Relaxed crystal structures

CdZnSi2P4 (I-4), relaxed in r2SCAN:
{"group": "I-4", "cell": {"a": 5.527, "c": 10.512}, "sites": [["Cd", "2a", 0, 0, 0], ["Zn", "2c", 0, 0.5, 0.25], ["Si", "2b", 0, 0, 0.5], ["Si", "2d", 0, 0.5, 0.75], ["P", "8g", 0.2183, 0.2385, 0.6304]]}
